Relaxed structures from a DFT study of gaseous HCOOH; name: formic acid

They can include metastable forms and fragments. An ion may have rearranged or come apart. Learned potentials proposed many of the starting structures.

The cation of the molecule with SMILES OC=O (1 C, 2 H and 2 O atoms, charge +1, doublet), relaxed in ωB97X-D3(BJ):
5
pbc="F F F"
O 0.201 -0.669 0.638
C -0.283 0.098 -0.249
O 0.271 1.128 -0.7
H 1.083 -0.417 0.986
H -1.273 -0.139 -0.675
